Relaxed surfaces of PdHg (P4/mmm)

Miller indices refer to the conventional cell with roughly a = 3.0 Å, c = 3.7 Å. A slab's termination, or an adsorbate's site, needn't be the most stable one. Unless it was free, the lattice is the bulk crystal's, which may come from another functional.

A (101) slab (4 Hg and 4 Pd atoms), relaxed in RPBE:
8
Lattice="3.1101 0 0 0 4.9523 0 0 0 21.5408" pbc="T T F"
Hg 1.555 2.512 6.937
Pd 0 0.012 7.3
Pd 0 3.018 9.544
Hg 1.555 0.575 9.601
Hg 1.555 3.47 11.94
Pd 0 1.027 11.996
Pd 0 4.033 14.241
Hg 1.555 1.533 14.604

A (101) slab with OH added as an adsorbate (1 H, 16 Hg, 1 O and 16 Pd atoms), relaxed in RPBE with the first 16 atoms held:
34
Lattice="6.2202 4.9523 0 -6.2202 4.9523 0 0 0 21.5408" pbc="T T F"
Hg -1.555 2.512 5.687
Hg 1.555 2.512 5.687
Hg -1.555 7.464 5.687
Hg 1.555 7.464 5.687
Pd 0 0.012 6.05
Pd -3.11 4.965 6.05
Pd 0 4.965 6.05
Pd 3.11 4.965 6.05
Pd -3.11 3.018 8.294
Pd 0 3.018 8.294
Pd 3.11 3.018 8.294
Pd 0 7.97 8.294
Hg -4.665 5.527 8.351
Hg -1.555 5.527 8.351
Hg 1.555 5.527 8.351
Hg 4.665 5.527 8.351
Pd -0.005 1.041 10.711
Hg -1.561 3.489 10.696
Pd -3.105 5.994 10.711
Pd 0.008 6.001 10.731
Pd 3.102 6.001 10.731
Hg -1.549 8.441 10.696
Hg 1.555 8.468 10.699
Hg 1.555 3.432 10.797
Pd -3.08 3.98 13.009
Pd -0.097 4.161 13.017
Pd 3.207 4.161 13.017
Pd -0.03 8.932 13.009
Hg -1.385 1.57 13.291
Hg 1.555 6.445 13.255
Hg -1.725 6.522 13.291
O -4.665 4.75 14.44
Hg 1.555 2.468 14.54
H -4.665 4.215 15.252

A (101) slab with OH added as an adsorbate (1 H, 16 Hg, 1 O and 16 Pd atoms), relaxed in RPBE with the first 16 atoms held:
34
Lattice="6.2202 4.9523 0 -6.2202 4.9523 0 0 0 21.5408" pbc="T T F"
Hg -1.555 2.512 5.687
Hg 1.555 2.512 5.687
Hg -1.555 7.464 5.687
Hg 1.555 7.464 5.687
Pd 0 0.012 6.05
Pd -3.11 4.965 6.05
Pd 0 4.965 6.05
Pd 3.11 4.965 6.05
Pd -3.11 3.018 8.294
Pd 0 3.018 8.294
Pd 3.11 3.018 8.294
Pd 0 7.97 8.294
Hg -4.665 5.527 8.351
Hg -1.555 5.527 8.351
Hg 1.555 5.527 8.351
Hg 4.665 5.527 8.351
Pd -0.003 1.019 10.721
Hg -1.516 3.493 10.691
Pd -3.107 5.972 10.721
Pd -0.007 6.017 10.745
Pd 3.117 6.017 10.745
Hg -1.594 8.446 10.691
Hg 1.555 8.462 10.689
Hg 1.555 3.42 10.769
Pd -3.041 3.917 12.997
Pd -0.009 4.118 13.027
Pd 3.119 4.118 13.027
Pd -0.069 8.87 12.997
Hg -1.414 1.5 13.276
Hg -1.696 6.452 13.276
Hg 1.555 6.526 13.268
Hg -4.665 5.701 14.376
O 1.555 3.229 14.485
H 1.555 3.671 15.352

A (101) slab with OH added as an adsorbate (1 H, 16 Hg, 1 O and 16 Pd atoms), relaxed in RPBE with the first 16 atoms held:
34
Lattice="6.2202 4.9523 0 -6.2202 4.9523 0 0 0 21.5408" pbc="T T F"
Hg -1.555 2.512 5.687
Hg 1.555 2.512 5.687
Hg -1.555 7.464 5.687
Hg 1.555 7.464 5.687
Pd 0 0.012 6.05
Pd -3.11 4.965 6.05
Pd 0 4.965 6.05
Pd 3.11 4.965 6.05
Pd -3.11 3.018 8.294
Pd 0 3.018 8.294
Pd 3.11 3.018 8.294
Pd 0 7.97 8.294
Hg -4.665 5.527 8.351
Hg -1.555 5.527 8.351
Hg 1.555 5.527 8.351
Hg 4.665 5.527 8.351
Hg -1.542 3.451 10.685
Hg 1.542 3.451 10.685
Hg -1.556 8.409 10.666
Hg 1.556 8.409 10.666
Pd 0 1.028 10.767
Pd -3.09 5.96 10.766
Pd 0 5.968 10.82
Pd 3.09 5.96 10.766
Pd 0 3.745 13.033
Pd -3.106 3.913 12.963
Pd 3.106 3.913 12.963
Pd 0 8.813 12.975
Hg -1.551 1.332 13.336
Hg 1.551 1.332 13.336
Hg -1.609 6.425 13.358
Hg 1.609 6.425 13.358
O 0 5.001 14.836
H 0 4.491 15.666

A (101) slab (16 Hg and 16 Pd atoms), relaxed in RPBE with the first 16 atoms held:
32
Lattice="6.2202 4.9523 0 -6.2202 4.9523 0 0 0 21.5408" pbc="T T F"
Hg -1.555 2.512 5.687
Hg 1.555 2.512 5.687
Hg -1.555 7.464 5.687
Hg 1.555 7.464 5.687
Pd 0 0.012 6.05
Pd -3.11 4.965 6.05
Pd 0 4.965 6.05
Pd 3.11 4.965 6.05
Pd -3.11 3.018 8.294
Pd 0 3.018 8.294
Pd 3.11 3.018 8.294
Pd 0 7.97 8.294
Hg -4.665 5.527 8.351
Hg -1.555 5.527 8.351
Hg 1.555 5.527 8.351
Hg 4.665 5.527 8.351
Pd -0.016 1.02 10.734
Hg -1.52 3.482 10.667
Pd -3.094 5.972 10.734
Pd 0.032 6.02 10.72
Pd 3.078 6.02 10.72
Hg -1.591 8.434 10.667
Hg 1.555 8.481 10.703
Hg 1.555 3.409 10.876
Pd -3.044 3.959 12.957
Pd -0.122 4.287 13.018
Pd 3.232 4.287 13.018
Pd -0.066 8.911 12.957
Hg -1.254 1.616 13.343
Hg -1.856 6.568 13.343
Hg 1.555 6.59 13.327
Hg 1.555 3.293 15.064
